Relaxed structures from a DFT study of the (201) twin boundary in β-Ga2O3

They can include metastable forms and reference structures, such as a clean host or a free molecule. Learned potentials proposed many of the starting structures, and made any amorphous part.

One form of the boundary (32 Ga and 48 O atoms), relaxed in r2SCAN:
80
Lattice="3.0397 0 0 -1.5198 9.3964 0 0 0 29.9516" pbc="T T T"
O 0.678 8.057 0.264
Ga 2.362 2.266 0.507
O -0.858 5.749 0.851
O 0.816 3.262 1.556
Ga 0.661 5.117 1.664
Ga 0.668 8.72 1.977
O 2.33 1.177 2.164
O -0.852 8.129 2.831
Ga 0.927 2.152 3.242
O 0.593 5.88 3.318
O 2.463 3.052 4.019
Ga -0.951 6.681 4.124
O 0.993 0.781 4.61
Ga 2.517 0.189 5.457
O 1.092 7.748 5.52
O -0.831 5.544 5.595
Ga -0.543 3.76 5.719
O 0.97 3.321 6.672
O 2.448 1.111 7.048
Ga 1.64 6.556 7.063
Ga 0.88 1.858 7.913
O 0.168 5.81 7.928
O 1.73 8.019 8.304
Ga 0.217 8.458 9.256
O 1.449 0.846 9.381
O 0.332 3.05 9.456
Ga 0.238 4.887 9.519
O 1.753 5.479 10.365
Ga 1.329 1.983 10.852
O 0.184 7.751 10.957
O -0.167 1.182 11.658
Ga 1.687 6.851 11.734
O 1.428 3.431 12.145
O 0.05 5.875 12.812
Ga -0.092 4.021 12.999
Ga 2.941 0.419 13.312
O 1.576 7.96 13.419
O 1.422 1.051 14.125
Ga 0.082 6.965 14.468
O -0.082 3.359 14.712
O 1.602 6.038 15.24
Ga 1.438 2.432 15.483
O 0.098 8.346 15.826
O -0.057 1.436 16.532
Ga -1.421 8.978 16.64
Ga 1.611 5.375 16.952
O 1.47 3.521 17.14
O 0.092 5.965 17.807
Ga -0.167 2.546 18.218
O 1.687 8.215 18.294
O 1.336 1.646 18.994
Ga 0.191 7.414 19.1
O -0.233 3.918 19.586
Ga 1.282 4.51 20.433
O 1.187 6.347 20.496
O 0.071 8.551 20.57
Ga 1.303 0.938 20.695
O -0.21 1.377 21.648
O 1.352 3.587 22.024
Ga 0.639 7.538 22.039
Ga -0.121 2.84 22.889
O -0.928 8.285 22.904
O 0.55 6.075 23.279
Ga 2.063 5.636 24.232
O 0.427 1.649 24.432
O 2.351 3.853 24.357
Ga -0.997 9.208 24.494
O 0.527 8.616 25.341
Ga 2.471 2.715 25.828
O -0.943 6.344 25.933
O 0.927 3.516 26.634
Ga 0.593 7.244 26.71
O 2.372 1.267 27.12
O -0.81 8.219 27.787
Ga 0.851 0.677 27.975
Ga 0.859 4.28 28.288
O 0.703 6.134 28.395
O 2.378 3.647 29.101
Ga -0.842 7.13 29.444
O 0.842 1.339 29.688

One form of the boundary (32 Ga and 48 O atoms), relaxed in r2SCAN:
80
Lattice="3.0397 0 0 -1.5198 9.3964 0 -0.2923 -1.819 29.3809" pbc="T T T"
O -0.79 8.069 0.241
Ga 0.789 2.258 0.518
O 0.749 5.759 0.845
O 2.306 3.272 1.569
Ga -0.77 5.134 1.664
Ga -0.824 8.726 1.96
O 0.765 1.194 2.179
O 0.693 8.085 2.786
Ga 2.368 2.204 3.25
O -0.768 5.807 3.353
O 0.872 3.075 4.095
Ga 0.755 6.638 4.145
O 2.315 0.783 4.532
Ga 0.795 0.08 5.264
O -1.131 7.698 5.344
O 0.649 5.551 5.708
Ga 1.014 3.752 5.82
O -0.493 3.148 6.769
O 0.925 0.845 6.928
Ga 1.323 6.667 7.101
Ga 2.431 1.334 7.864
O -0.204 7.362 7.944
O 1.195 5.01 8.125
Ga -0.343 4.139 8.69
O 2.769 0.057 9.17
O 1.659 2.532 9.204
Ga -0.248 8.348 9.625
O -0.212 4.9 10.397
O 1.33 7.38 10.63
Ga 1.489 1.853 10.993
Ga 1.308 5.601 11.135
O 1.344 0.04 11.42
O -0.04 2.502 11.808
Ga 1.352 8.483 12.359
O 1.371 4.803 12.78
O -0.158 7.39 13.006
Ga -0.138 3.72 13.347
O -0.155 0.309 13.847
O 1.384 2.753 14.302
Ga 1.366 0.921 14.682
Ga -0.138 6.656 14.699
O -0.156 4.825 15.079
O 1.383 7.269 15.533
Ga 1.366 3.857 16.034
O 1.385 0.187 16.375
O -0.143 2.775 16.601
Ga -0.124 -0.906 17.022
O 1.268 5.075 17.572
O -0.116 7.538 17.961
Ga -0.08 1.977 18.245
Ga -0.261 5.724 18.388
O -0.103 0.198 18.751
O 1.44 2.678 18.984
Ga 1.476 -0.771 19.755
O -0.432 5.045 20.177
O -1.541 7.521 20.211
Ga 1.57 3.438 20.691
O 0.033 2.567 21.256
O 1.432 0.215 21.437
Ga -1.203 6.244 21.517
Ga -0.096 0.91 22.28
O 0.303 6.733 22.453
O 1.721 4.43 22.611
Ga 0.213 3.826 23.561
O 0.579 2.026 23.673
O 2.359 -0.121 24.037
Ga 0.433 7.497 24.117
O -1.087 6.794 24.849
Ga 0.473 0.94 25.236
O 0.356 4.503 25.286
O 1.996 1.77 26.028
Ga -1.14 5.373 26.13
O 0.535 -0.507 26.595
O 0.462 6.384 27.201
Ga 2.052 -1.149 27.421
Ga 1.998 2.444 27.717
O -1.079 4.305 27.812
O 0.479 1.818 28.536
Ga 0.439 5.32 28.863
O 2.018 -0.492 29.14

One form of the boundary (36 Ga and 54 O atoms), relaxed in r2SCAN:
90
Lattice="3.0397 0 0 -1.5198 9.3964 0 -1.2292 2.5747 33.1141" pbc="T T T"
Ga -0.764 6.492 0.111
O -0.763 8.353 0.327
O 0.755 5.875 0.949
Ga 0.77 9.356 1.349
O 2.275 3.579 1.592
O 0.774 0.907 2.084
Ga 0.753 4.514 2.349
O 0.767 7.993 2.728
O -0.774 5.511 3.403
Ga -0.753 7.356 3.516
Ga 0.795 1.584 3.796
O 0.75 3.438 3.998
O 2.316 0.919 4.613
Ga -0.805 4.413 5.105
O -0.746 8.088 5.208
O 0.709 5.343 5.9
Ga 0.767 8.838 5.979
O 2.203 3.047 6.386
Ga 0.675 2.181 7.141
O 2.163 0.792 7.379
O 0.882 7.73 7.52
Ga 0.727 5.904 7.663
O -0.79 5.345 8.63
O 0.642 3.019 8.783
Ga 0.724 8.875 9.012
Ga 2.146 3.515 9.706
O -0.791 9.525 9.834
O 0.653 7.191 9.999
Ga -0.873 6.337 10.555
O 2.334 2.219 11.018
O 1.275 4.685 11.046
Ga 0.814 1.15 11.503
O -0.727 7.098 12.267
O 0.843 9.575 12.507
Ga 1.054 4.054 12.846
Ga 0.793 7.796 13.008
O 0.887 2.242 13.28
O -0.478 4.705 13.664
Ga 2.405 1.285 14.227
O 0.893 7.004 14.653
O -0.629 9.594 14.878
Ga -0.609 5.915 15.213
O -0.619 2.51 15.71
O 0.921 4.95 16.165
Ga 0.902 3.119 16.547
Ga -0.611 8.852 16.567
O -0.63 7.021 16.949
O 0.91 9.461 17.404
Ga 0.899 6.056 17.901
O 0.919 2.377 18.236
O -0.602 4.967 18.461
Ga -2.114 10.686 18.887
O 0.768 7.266 19.45
O -0.596 9.729 19.834
Ga -0.502 4.175 20.106
Ga -0.763 7.918 20.268
O -0.552 2.396 20.607
O 1.018 4.873 20.847
Ga -0.523 10.821 21.611
O -0.985 7.286 22.068
O -2.043 9.752 22.096
Ga 1.164 5.634 22.559
O -0.363 4.78 23.115
O 1.081 2.446 23.28
Ga -1.855 8.456 23.408
Ga -0.433 3.096 24.102
O -0.351 8.952 24.331
O 1.08 6.626 24.484
Ga -0.436 6.067 25.451
O -0.592 4.241 25.594
O -1.872 11.179 25.735
Ga -0.384 9.79 25.973
O -1.912 8.924 26.728
Ga -0.476 3.133 27.135
O -0.419 6.628 27.214
O 1.037 3.883 27.906
Ga 1.096 7.558 28.009
O -2.025 11.052 28.501
O -0.459 8.533 29.116
Ga -0.504 10.387 29.318
Ga 1.044 4.615 29.598
O 1.064 6.46 29.711
O -0.476 3.978 30.386
Ga -0.462 7.458 30.765
O -0.484 11.064 31.03
O -1.985 8.392 31.522
Ga -0.48 2.615 31.765
O -0.465 6.096 32.165
O 1.053 3.618 32.787
Ga 1.055 5.479 33.003

The cleaved cell (32 Ga and 48 O atoms), relaxed in r2SCAN:
80
Lattice="3.0397 0 0 -1.5198 9.3964 0 0 0 42.9516" pbc="T T F"
O -0.748 7.507 7.119
O 0.705 4.771 7.166
Ga -0.813 5.728 7.37
Ga 0.911 8.494 7.963
O 1.017 0.305 8.167
O 2.192 2.919 8.817
Ga 0.709 4.092 9.144
O -0.807 5.429 9.307
Ga 1.494 1.396 9.572
O 0.695 7.738 9.736
Ga -0.86 6.98 10.533
O -0.032 1.015 10.586
O 1.03 3.66 11.089
O -0.099 5.987 11.899
Ga -0.482 4.179 12.02
Ga 2.95 0.523 12.364
O 1.588 8.097 12.408
O 1.424 1.28 13.054
Ga 0.005 7.116 13.461
O -0.238 3.525 13.718
O 1.509 6.226 14.29
Ga 1.311 2.598 14.493
O 0.022 8.547 14.801
O -0.129 1.598 15.523
Ga 1.541 9.132 15.645
Ga 1.513 5.542 15.98
O 1.365 3.682 16.156
O -0.005 6.118 16.846
Ga -0.25 2.709 17.224
O 1.599 8.371 17.297
O 1.255 1.799 17.993
Ga 0.104 7.574 18.114
O -0.319 4.067 18.606
Ga 1.196 4.669 19.447
O 1.103 6.506 19.514
O -0.012 8.712 19.58
Ga 1.22 1.1 19.699
O 2.747 1.543 20.649
O 1.267 3.751 21.041
Ga 0.553 7.698 21.051
Ga -0.207 3 21.9
O -1.013 8.449 21.91
O 0.467 6.241 22.303
Ga 1.98 5.798 23.253
O 0.343 1.808 23.438
O 2.268 4.014 23.372
Ga -1.084 9.367 23.504
O 0.44 8.765 24.346
Ga 2.384 2.876 24.838
O -1.025 6.497 24.959
O 0.839 3.673 25.654
Ga 0.51 7.407 25.728
O 2.274 1.42 26.106
O -0.915 8.38 26.796
Ga 0.753 0.844 26.972
Ga 0.781 4.434 27.306
O 0.631 6.296 27.428
O 2.302 3.849 28.15
Ga -0.969 7.296 28.458
O 0.749 1.528 28.661
O 0.522 8.223 29.234
Ga 2.285 2.417 29.49
O -0.855 5.978 29.897
O 0.828 3.398 30.544
Ga 0.67 5.221 30.588
Ga 0.278 8.877 30.931
O 2.181 1.289 31.053
O -1.25 8.358 31.863
Ga 1.42 2.282 32.419
O 0.728 5.713 32.366
O -0.065 3.039 33.216
Ga -0.786 6.094 33.379
O 1.473 0.731 33.644
Ga 1.469 8.79 33.807
O -0.088 7.617 34.134
O 1.777 5.003 34.784
Ga 0.151 3.796 34.988
Ga 1.466 1.03 35.582
O 2.985 0.073 35.786
O 1.532 2.809 35.833
